Relaxed surfaces of Hf2SiFe3 (P63/mmc)

Miller indices refer to the conventional cell with roughly a = 4.9 Å, c = 7.8 Å. A slab's termination, or an adsorbate's site, needn't be the most stable one. Unless it was free, the lattice is the bulk crystal's, which may come from another functional.

A (0001) slab with Hf2Si beyond the crystal's formula (Fe9Hf8Si4, net moment 11.5 μB), relaxed in r2SCAN:
21
Lattice="4.9364 0 0 -2.4682 4.2751 0 0 0 28.1013" pbc="T T F"
Hf 0 2.85 7.649
Si 0 0 7.884
Hf 2.468 1.425 8.538
Fe 0 1.447 10.002
Fe -1.215 3.552 10.002
Fe 1.215 3.552 10.002
Hf 2.468 1.425 11.534
Si 0 0 12.033
Hf 0 2.85 12.542
Fe 1.254 0.724 14.051
Fe 3.682 0.724 14.051
Fe 2.468 2.827 14.051
Hf 0 2.85 15.56
Si 0 0 16.068
Hf 2.468 1.425 16.568
Fe 0 1.447 18.1
Fe -1.215 3.552 18.1
Fe 1.215 3.552 18.1
Hf 2.468 1.425 19.563
Si 0 0 20.218
Hf 0 2.85 20.453

A (0001) slab with Fe2Hf2Si2 beyond the crystal's formula (Fe20Hf14Si8, net moment 20.8 μB), relaxed in r2SCAN:
42
Lattice="4.9364 0 0 0 8.5501 0 0 0 28.1013" pbc="T T F"
Hf 2.468 1.421 7.703
Si 2.468 4.269 7.937
Si 0 8.528 7.931
Fe 0 5.715 8.007
Hf 0 2.974 8.503
Hf 2.468 7.031 8.463
Fe 1.255 0.723 10.002
Fe 3.681 0.723 10.002
Fe 2.468 2.83 10.014
Fe 1.236 4.986 10.036
Fe 3.701 4.986 10.036
Fe 0 7.123 10.03
Hf 0 2.855 11.513
Hf 2.468 7.118 11.495
Si 0 0.007 12.045
Si 2.468 4.27 12.062
Hf 2.468 1.42 12.547
Hf 0 5.702 12.541
Fe 0 1.451 14.051
Fe 1.207 3.546 14.051
Fe 3.73 3.546 14.051
Fe 2.468 5.73 14.051
Fe 1.257 7.823 14.051
Fe 3.679 7.823 14.051
Hf 2.468 1.42 15.555
Hf 0 5.702 15.56
Si 2.468 4.27 16.039
Si 0 0.007 16.057
Hf 0 2.855 16.589
Hf 2.468 7.118 16.607
Fe 1.255 0.723 18.099
Fe 3.681 0.723 18.099
Fe 2.468 2.83 18.087
Fe 1.236 4.986 18.066
Fe 3.701 4.986 18.066
Fe 0 7.123 18.071
Hf 0 2.974 19.598
Hf 2.468 7.031 19.638
Fe 0 5.715 20.094
Si 2.468 4.269 20.164
Si 0 8.528 20.171
Hf 2.468 1.421 20.399

A (0001) slab with Fe2Si beyond the crystal's formula (Fe11Hf6Si4, net moment 8.9 μB), relaxed in r2SCAN:
21
Lattice="4.9364 0 0 -2.4682 4.2751 0 0 0 28.1013" pbc="T T F"
Si 0 0 7.992
Fe 0 2.85 8.023
Hf 2.468 1.425 8.445
Fe 0 1.427 10.031
Fe -1.232 3.562 10.031
Fe 1.232 3.562 10.031
Hf 2.468 1.425 11.484
Si 0 0 12.068
Hf 0 2.85 12.546
Fe 1.26 0.728 14.051
Fe 3.676 0.728 14.051
Fe 2.468 2.82 14.051
Hf 0 2.85 15.556
Si 0 0 16.033
Hf 2.468 1.425 16.617
Fe 0 1.427 18.07
Fe -1.232 3.562 18.07
Fe 1.232 3.562 18.07
Hf 2.468 1.425 19.656
Si 0 0 20.109
Fe 0 2.85 20.078

A (0001) slab with Hf2Si2 beyond the crystal's formula (Fe18Hf14Si8, net moment 26.4 μB), relaxed in r2SCAN:
40
Lattice="4.9364 0 0 0 8.5501 0 0 0 28.1013" pbc="T T F"
Hf 0 5.701 7.736
Si 2.468 4.375 7.983
Si 0 8.436 8.007
Hf 0 2.681 8.491
Hf 2.468 7.351 8.523
Fe 1.244 0.713 10.03
Fe 3.692 0.713 10.03
Fe 2.468 2.826 9.981
Fe 1.211 5.008 10.023
Fe 3.726 5.008 10.023
Fe 0 7.094 10.071
Hf 0 2.849 11.498
Hf 2.468 7.12 11.526
Si 2.468 4.272 12.04
Si 0 8.548 12.066
Hf 2.468 1.426 12.541
Hf 0 5.691 12.561
Fe 0 1.453 14.051
Fe 1.214 3.54 14.051
Fe 3.722 3.54 14.051
Fe 2.468 5.726 14.051
Fe 1.263 7.826 14.051
Fe 3.673 7.826 14.051
Hf 0 5.691 15.541
Hf 2.468 1.426 15.56
Si 0 8.548 16.035
Si 2.468 4.272 16.062
Hf 0 2.849 16.603
Hf 2.468 7.12 16.575
Fe 0 7.094 18.03
Fe 1.244 0.713 18.072
Fe 3.692 0.713 18.072
Fe 2.468 2.826 18.12
Fe 1.211 5.008 18.079
Fe 3.726 5.008 18.079
Hf 0 2.681 19.61
Hf 2.468 7.351 19.578
Si 2.468 4.375 20.118
Si 0 8.436 20.095
Hf 0 5.701 20.365

A (0001) slab with Hf2Si4 beyond the crystal's formula (Fe18Hf14Si10, net moment 24.8 μB), relaxed in r2SCAN:
42
Lattice="4.9364 0 0 0 8.5501 0 0 0 28.1013" pbc="T T F"
Hf 2.468 1.437 7.696
Si 0 0.095 7.902
Si 2.468 4.151 7.958
Si 0 5.78 8.065
Hf 0 2.959 8.517
Hf 2.468 7.061 8.451
Fe 1.255 0.716 10.004
Fe 3.682 0.716 10.004
Fe 2.468 2.827 10.041
Fe 1.233 4.992 10.033
Fe 3.703 4.992 10.033
Fe 0 7.123 10.029
Hf 0 2.832 11.524
Hf 2.468 7.121 11.504
Si 0 8.547 12.04
Si 2.468 4.26 12.057
Hf 0 5.693 12.542
Hf 2.468 1.409 12.55
Fe 0 1.439 14.051
Fe 1.21 3.54 14.051
Fe 3.727 3.54 14.051
Fe 2.468 5.714 14.051
Fe 1.256 7.812 14.051
Fe 3.681 7.812 14.051
Hf 2.468 1.409 15.551
Hf 0 5.693 15.559
Si 2.468 4.26 16.045
Si 0 8.547 16.061
Hf 0 2.832 16.577
Hf 2.468 7.121 16.597
Fe 1.255 0.716 18.097
Fe 3.682 0.716 18.097
Fe 2.468 2.827 18.061
Fe 1.233 4.992 18.068
Fe 3.703 4.992 18.068
Fe 0 7.123 18.072
Hf 0 2.959 19.585
Hf 2.468 7.061 19.651
Si 0 5.78 20.036
Si 2.468 4.151 20.143
Si 0 0.095 20.199
Hf 2.468 1.437 20.405
